Relaxed surfaces of ZrScSrNaCu2Se6 (P21)

Miller indices refer to the conventional cell with roughly a = 7.0 Å, b = 10.2 Å, c = 7.9 Å, beta = 106.3°. A slab's termination, or an adsorbate's site, needn't be the most stable one. Unless it was free, the lattice is the bulk crystal's, which may come from another functional.

A (10-1) slab (8 Cu, 4 Na, 4 Sc, 24 Se, 4 Sr and 4 Zr atoms), relaxed in r2SCAN with the first 22 atoms held:
48
Lattice="8.9472 0 0 0 10.1914 0 0 0 26.7394" pbc="T T F"
Sr 1.273 7.647 11.148
Se 4.351 7.645 11.182
Se 7.771 5.682 11.589
Se 7.761 9.604 11.604
Sc 5.123 5.1 11.892
Zr 5.14 10.188 11.876
Se 2.49 0.599 12.183
Se 2.479 4.495 12.197
Se 5.941 2.546 12.553
Na 0.07 2.547 12.685
Cu 3.569 2.547 13.134
Cu 4.108 7.643 13.605
Na 7.606 7.643 14.054
Se 1.735 7.642 14.187
Se 5.198 9.591 14.543
Se 5.186 5.694 14.556
Sc 2.553 0.004 14.847
Zr 2.537 5.092 14.864
Se 8.863 4.508 15.135
Se 8.853 0.586 15.15
Se 3.325 2.549 15.557
Sr 6.403 2.551 15.592
Cu 0.156 7.635 8.16
Se 6.776 7.6 8.166
Na 3.674 7.769 8.281
Se 1.268 5.623 8.557
Se 1.298 9.63 8.573
Zr 7.687 5.177 9.101
Sc 7.729 10.143 9.072
Se 5.039 0.546 9.248
Se 8.371 2.559 9.235
Se 5.041 4.507 9.232
Sr 2.545 2.524 9.596
Cu 6.077 2.529 10.103
Cu 6.739 7.649 10.6
Cu 0.938 2.553 16.139
Cu 1.6 7.624 16.636
Sr 5.132 7.619 17.144
Se 2.637 5.642 17.491
Se 8.252 7.655 17.505
Se 2.635 9.603 17.508
Zr 8.936 0.082 17.639
Sc 8.895 5.048 17.668
Se 6.408 0.527 18.183
Se 6.379 4.534 18.167
Na 4.003 2.674 18.458
Se 0.901 2.504 18.573
Cu 7.52 2.539 18.579

A (10-1) slab (8 Cu, 4 Na, 4 Sc, 24 Se, 4 Sr and 4 Zr atoms), relaxed in r2SCAN:
48
Lattice="8.9472 0 0 0 10.1914 0 0 0 26.6159" pbc="T T F"
Se 0.468 7.667 8.188
Cu 2.815 7.68 8.225
Sr 6.252 7.747 8.377
Se 3.832 9.74 8.356
Se 3.914 5.676 8.505
Se 7.669 0.553 9.114
Sc 1.418 5.173 9.126
Zr 1.368 10.093 9.149
Se 7.675 4.58 9.165
Se 2.04 2.538 9.279
Na 5.234 2.629 9.358
Cu 8.652 2.563 10.062
Cu 0.301 7.631 10.61
Na 3.826 7.396 11.153
Se 6.881 7.636 11.27
Se 1.385 9.554 11.645
Se 1.351 5.707 11.671
Sc 7.586 0.026 11.784
Zr 7.604 5.014 11.793
Se 5.007 0.561 12.117
Se 5.012 4.52 12.12
Sr 2.577 2.524 12.351
Se 8.449 2.534 12.499
Cu 6.08 2.542 12.885
Cu 6.705 7.637 13.731
Se 4.336 7.63 14.117
Sr 1.261 7.619 14.265
Se 7.778 5.656 14.499
Se 7.774 9.616 14.496
Sc 5.2 5.122 14.832
Zr 5.182 10.11 14.823
Se 2.487 0.612 14.945
Se 2.454 4.458 14.971
Se 5.904 2.54 15.346
Na 0.012 2.3 15.462
Cu 3.537 2.535 16.006
Cu 4.133 7.659 16.554
Se 1.798 7.633 17.337
Na 7.552 7.725 17.258
Sc 2.42 0.077 17.489
Zr 2.47 4.997 17.467
Se 5.116 5.649 17.502
Se 5.11 9.676 17.451
Se 8.871 0.581 18.111
Sr 6.534 2.651 18.239
Se 0.006 4.645 18.26
Cu 1.023 2.584 18.391
Se 3.37 2.572 18.428

A (100) slab (8 Cu, 4 Na, 4 Sc, 24 Se, 4 Sr and 4 Zr atoms), relaxed in r2SCAN:
48
Lattice="7.8085 0 0 0 10.1914 0 0 0 28.912" pbc="T T F"
Sr 1.943 2.554 8.245
Na 5.867 2.545 8.511
Se 3.897 0.545 9.243
Se 3.919 4.548 9.24
Se 0.007 0.559 9.272
Se 7.796 4.534 9.271
Se 1.95 7.633 10.033
Se 5.863 7.652 10.029
Cu 3.913 2.55 10.648
Cu 7.807 2.548 10.733
Sc 1.958 5.145 11.099
Zr 5.841 5.263 11.094
Zr 1.968 10.016 11.103
Sc 5.853 10.153 11.09
Cu 0.004 7.643 11.482
Cu 3.906 7.642 11.484
Se 1.995 2.542 12.093
Se 5.819 2.554 12.096
Se 3.914 5.687 12.893
Se 7.798 5.677 12.903
Se 0.004 9.61 12.902
Se 3.902 9.6 12.891
Sr 0.004 2.554 14.414
Na 1.95 7.642 14.437
Na 3.904 2.546 14.475
Sr 5.85 7.65 14.498
Se 1.94 0.591 16.019
Se 5.865 0.581 16.009
Se 1.952 4.505 16.021
Se 5.85 4.514 16.01
Se 0.035 7.65 16.816
Se 3.859 7.638 16.819
Cu 1.948 2.547 17.428
Cu 5.851 2.547 17.43
Sc 3.896 0.049 17.813
Zr 0.013 0.167 17.818
Zr 3.886 4.92 17.809
Sc 0.001 5.057 17.822
Cu 5.856 7.643 18.179
Cu 1.941 7.646 18.264
Se 3.904 2.537 18.879
Se 7.8 2.556 18.883
Se 5.847 5.655 19.64
Se 5.866 9.629 19.641
Se 1.957 5.641 19.669
Se 1.935 9.644 19.672
Na 7.795 7.64 20.401
Sr 3.911 7.649 20.667

A (101) slab (12 Cu, 6 Na, 6 Sc, 36 Se, 6 Sr and 6 Zr atoms), relaxed in r2SCAN:
72
Lattice="10.1914 0 0 0 11.8785 0 0 0 28.1916" pbc="T T F"
Se 7.678 4.284 7.739
Se 0.551 2.358 8.15
Se 4.581 2.33 8.165
Na 2.537 0.257 8.324
Cu 7.688 6.525 8.356
Se 9.769 7.507 8.7
Sc 5.198 4.908 8.803
Zr 10.077 4.856 8.842
Se 5.642 7.532 8.828
Cu 2.568 3.054 9.245
Se 2.553 5.47 9.159
Sr 7.71 9.819 9.226
Se 7.648 1.022 9.833
Cu 7.639 3.49 10.018
Sr 2.557 8.299 10.175
Se 0.598 10.827 10.318
Se 4.494 10.842 10.32
Zr 5.109 1.608 10.641
Sc 0 1.597 10.673
Se 5.697 4.199 11.259
Se 9.572 4.24 11.269
Na 7.354 6.741 11.374
Se 2.553 2.215 11.539
Cu 2.542 11.658 11.528
Cu 7.637 0.221 12.121
Se 7.647 9.645 12.183
Na 2.539 5.147 12.311
Se 4.51 7.633 12.623
Se 0.579 7.655 12.588
Zr 0.004 10.264 13.004
Sc 5.114 10.292 12.996
Se 5.689 1.018 13.321
Se 9.601 1.009 13.311
Sr 7.63 3.478 13.627
Cu 2.534 8.426 13.697
Se 2.552 10.855 13.819
Se 7.648 6.484 14.373
Cu 7.63 8.913 14.495
Sr 2.534 1.983 14.564
Se 0.594 4.443 14.87
Se 4.505 4.451 14.881
Sc 0.019 7.047 15.195
Zr 5.1 7.075 15.188
Se 5.675 9.684 15.604
Se 9.606 9.706 15.568
Na 7.635 0.314 15.881
Se 2.551 7.694 16.008
Cu 2.541 5.239 16.071
Se 7.648 3.246 16.653
Cu 7.638 5.681 16.664
Na 2.258 10.598 16.817
Se 4.476 1.22 16.923
Se 0.602 1.262 16.932
Sc 5.096 3.864 17.519
Zr 0.013 3.853 17.55
Se 5.694 6.512 17.874
Se 9.59 6.497 17.871
Sr 7.653 9.04 18.017
Cu 2.543 1.971 18.173
Se 2.553 4.439 18.359
Cu 7.663 2.407 18.947
Sr 2.614 7.521 18.965
Se 7.648 11.869 19.032
Zr 4.981 0.604 19.349
Sc 0.102 0.553 19.389
Se 0.546 9.807 19.363
Se 4.673 9.832 19.492
Cu 2.592 10.814 19.836
Na 7.633 5.204 19.868
Se 5.647 3.103 20.042
Se 9.677 3.13 20.027
Se 2.582 1.177 20.453

A (120) slab (12 Cu, 6 Na, 6 Sc, 36 Se, 6 Sr and 6 Zr atoms), relaxed in r2SCAN with the first 28 atoms held:
72
Lattice="7.8085 0 0 -3.8996 16.941 0 0 0 28.1518" pbc="T T F"
Cu 1.956 7.223 11.825
Cu 5.863 7.297 11.77
Cu 0 15.05 12.311
Cu 3.907 15.122 12.255
Se 1.952 9.544 12.516
Se -1.947 9.564 12.517
Se -0.036 6.105 12.669
Se 3.948 6.093 12.674
Se 0.015 1.795 13.473
Se 3.889 1.798 13.456
Na -1.952 12.774 14.024
Sc 5.851 0.007 14.076
Sr 1.952 4.229 14.084
Na 5.861 4.166 14.127
Zr -0.027 8.474 14.069
Sc 3.912 8.469 14.082
Sr 1.956 12.716 14.072
Zr -1.918 16.934 14.077
Se 0.002 15.141 14.696
Se 3.911 15.145 14.676
Se -0.039 10.846 15.475
Se 3.944 10.837 15.484
Se 1.939 7.396 15.634
Se 5.874 7.378 15.632
Cu 3.909 1.892 15.841
Cu 0.002 1.818 15.895
Cu 1.953 9.717 16.326
Cu -1.954 9.645 16.381
Cu -0.005 12.746 8.049
Cu 3.898 12.751 8.084
Se -1.951 11.509 8.337
Se 1.938 11.516 8.404
Se -0.016 15.021 8.487
Se 3.912 15.058 8.509
Se 2.004 7.169 9.387
Se 5.817 7.197 9.361
Zr 1.923 13.869 9.807
Se 5.853 3.634 9.95
Sc -1.94 13.812 9.921
Sr 3.923 9.912 10.007
Sc -0.003 5.494 10.11
Na -0.022 10.17 10.132
Se 1.962 3.634 10.179
Zr 3.923 5.489 10.17
Sr -0.004 1.172 10.299
Na 3.919 1.399 10.555
Se -1.902 16.223 11.442
Se 1.908 16.241 11.445
Se 0.028 12.779 11.6
Se 3.892 12.784 11.6
Se 3.915 4.168 16.55
Se -0.011 4.154 16.552
Se 2.002 0.708 16.71
Se 5.809 0.709 16.707
Na -0.006 15.529 17.59
Sr 3.906 15.777 17.862
Na 3.877 6.809 18.044
Zr 3.916 11.417 17.995
Sc -0.014 11.472 18.032
Se 1.986 13.302 17.965
Sr 0.02 7.011 18.137
Sc 1.958 3.136 18.232
Se -1.998 13.304 18.206
Zr 5.82 3.062 18.34
Se -1.952 9.738 18.788
Se 1.948 9.77 18.762
Se -0.004 1.881 19.644
Se 3.885 1.919 19.665
Se 5.836 5.422 19.733
Se 1.947 5.432 19.831
Cu -0.015 4.188 20.068
Cu 3.894 4.195 20.099

A (100) slab (8 Cu, 4 Na, 4 Sc, 24 Se, 4 Sr and 4 Zr atoms), relaxed in r2SCAN:
48
Lattice="7.8085 0 0 0 10.1914 0 0 0 29.1042" pbc="T T F"
Sr 1.9 2.555 8.346
Na 3.932 7.893 8.368
Se 3.877 0.53 9.321
Se 3.891 4.584 9.313
Se 7.805 0.542 9.395
Se 7.776 4.536 9.389
Se 1.885 7.616 10.167
Se 5.913 7.63 10.206
Cu 4.028 2.579 10.637
Cu 7.706 2.549 10.763
Sc 1.939 5.115 11.208
Zr 5.839 5.117 11.171
Zr 1.929 10.059 11.217
Sc 5.849 10.169 11.166
Cu 3.874 7.633 11.598
Cu 0.023 7.635 11.682
Se 2.006 2.522 12.104
Se 5.798 2.536 12.213
Se 7.775 5.643 13.022
Se 3.902 5.667 12.988
Se 3.895 9.596 12.986
Se 7.796 9.616 13.027
Sr 0.044 2.533 14.507
Na 1.964 7.634 14.53
Na 3.891 2.539 14.574
Sr 5.81 7.629 14.598
Se 5.887 0.547 16.082
Se 1.952 0.572 16.117
Se 1.959 4.5 16.118
Se 5.867 4.52 16.077
Se 0.056 7.632 16.891
Se 3.848 7.617 17
Cu 5.831 2.54 17.423
Cu 1.98 2.538 17.506
Zr 0.015 0.021 17.933
Sc 3.915 0.019 17.897
Zr 3.925 4.963 17.887
Sc 0.005 5.073 17.939
Cu 5.957 7.644 18.341
Cu 1.826 7.675 18.468
Se 3.97 2.52 18.937
Se 7.749 2.534 18.898
Se 5.857 5.637 19.709
Se 5.887 9.631 19.715
Se 1.977 5.626 19.784
Se 1.963 9.68 19.791
Na 1.922 2.797 20.736
Sr 3.954 7.651 20.758

A (101) slab (12 Cu, 6 Na, 6 Sc, 36 Se, 6 Sr and 6 Zr atoms), relaxed in r2SCAN:
72
Lattice="10.1914 0 0 0 11.8785 0 0 0 28.3027" pbc="T T F"
Se 7.605 0.96 7.763
Cu 7.644 3.214 8.28
Sr 2.551 8.775 8.332
Se 0.539 10.951 8.276
Se 4.53 10.972 8.253
Sc 10.116 1.676 8.841
Zr 5.254 1.654 8.905
Se 9.642 4.231 8.894
Se 5.659 4.216 8.958
Se 2.577 2.287 9.217
Na 7.779 6.567 9.204
Cu 2.542 11.762 9.395
Se 7.634 9.667 9.925
Cu 7.659 0.217 10.065
Na 2.401 5.065 10.31
Se 0.576 7.634 10.38
Se 4.507 7.608 10.377
Sc 5.116 10.238 10.808
Zr 10.086 10.242 10.812
Se 5.739 1.018 11.349
Se 9.587 1.009 11.318
Sr 7.719 3.584 11.413
Cu 2.557 8.365 11.55
Se 2.537 10.808 11.668
Se 7.627 6.525 12.162
Cu 7.647 8.997 12.227
Sr 2.534 1.908 12.369
Se 0.577 4.422 12.699
Se 4.485 4.433 12.665
Zr 5.079 7.072 13.019
Sc 10.163 7.074 13.045
Se 5.677 9.662 13.415
Se 9.592 9.684 13.425
Na 7.712 0.27 13.653
Se 2.531 7.673 13.842
Cu 2.543 5.237 13.852
Se 7.627 3.248 14.461
Cu 7.639 5.684 14.451
Na 2.616 10.651 14.65
Se 4.497 1.237 14.878
Se 0.582 1.259 14.887
Sc 5.067 3.848 15.257
Zr 10.175 3.849 15.284
Se 5.672 6.499 15.603
Se 9.58 6.488 15.637
Sr 7.63 9.013 15.934
Cu 2.551 1.924 16.076
Se 2.532 4.396 16.14
Se 7.632 0.114 16.634
Cu 7.653 2.556 16.753
Sr 2.623 7.337 16.89
Se 0.643 9.903 16.953
Se 4.492 9.912 16.984
Sc 0.02 0.683 17.494
Zr 4.99 0.68 17.49
Se 5.671 3.287 17.922
Se 9.603 3.313 17.926
Na 7.497 5.856 17.993
Cu 2.563 10.704 18.238
Se 2.538 1.254 18.378
Cu 7.638 11.038 18.908
Na 2.684 4.355 19.099
Se 7.672 8.634 19.086
Se 0.563 6.706 19.345
Se 4.546 6.69 19.409
Zr 0.159 9.267 19.398
Sc 5.02 9.245 19.461
Sr 7.647 2.146 19.971
Cu 2.548 7.708 20.023
Se 5.634 11.849 20.027
Se 9.626 11.828 20.05
Se 2.509 9.961 20.54

A (10-1) slab (12 Cu, 6 Na, 6 Sc, 36 Se, 6 Sr and 6 Zr atoms), relaxed in r2SCAN with the first 30 atoms held:
72
Lattice="8.9472 0 0 0 10.1914 0 0 0 32.6446" pbc="T T F"
Se 5.941 2.546 12.553
Na 0.07 2.547 12.685
Cu 3.569 2.547 13.134
Cu 4.108 7.643 13.605
Na 7.606 7.643 14.054
Se 1.735 7.642 14.187
Se 5.198 9.591 14.543
Se 5.186 5.694 14.556
Sc 2.553 0.004 14.847
Zr 2.537 5.092 14.864
Se 8.863 4.508 15.135
Se 8.853 0.586 15.15
Se 3.325 2.549 15.557
Sr 6.403 2.551 15.592
Cu 0.947 2.548 16.025
Cu 1.62 7.644 16.619
Sr 5.111 7.647 17.053
Se 8.19 7.645 17.087
Se 2.662 5.682 17.494
Se 2.652 9.604 17.51
Sc 0.014 5.1 17.797
Zr 0.031 10.188 17.781
Se 6.328 0.599 18.088
Se 6.317 4.495 18.102
Se 0.832 2.546 18.458
Na 3.909 2.547 18.59
Cu 7.407 2.547 19.039
Cu 7.946 7.643 19.51
Na 2.497 7.643 19.959
Se 5.574 7.642 20.092
Cu 0.196 7.637 8.201
Se 6.818 7.595 8.236
Na 3.719 7.761 8.301
Se 1.3 5.622 8.619
Se 1.329 9.642 8.594
Se 5.072 0.545 9.239
Se 5.074 4.513 9.226
Zr 7.728 5.192 9.218
Sc 7.77 10.139 9.166
Se 8.397 2.565 9.339
Sr 2.554 2.526 9.565
Cu 6.075 2.529 10.119
Cu 6.79 7.655 10.655
Se 4.397 7.643 11.201
Sr 1.346 7.689 11.161
Se 7.77 5.715 11.714
Se 7.766 9.59 11.703
Zr 5.096 0.041 11.86
Sc 5.059 5.073 11.871
Se 2.48 0.619 12.162
Se 2.457 4.471 12.179
Se 0.088 5.714 20.483
Se 0.111 9.567 20.465
Zr 6.418 5.136 20.785
Sc 6.456 10.169 20.774
Se 3.745 0.619 20.931
Se 3.749 4.494 20.942
Se 7.118 2.547 21.444
Sr 1.222 2.593 21.483
Cu 4.725 2.559 21.989
Cu 5.44 7.625 22.526
Sr 0.013 7.622 23.079
Se 3.118 7.66 23.305
Zr 3.787 0.096 23.427
Se 6.442 5.641 23.406
Se 6.441 9.609 23.418
Sc 3.744 5.043 23.479
Se 1.267 0.526 24.025
Se 1.239 4.546 24.051
Na 7.796 2.665 24.344
Cu 2.371 2.541 24.444
Se 4.696 2.5 24.409
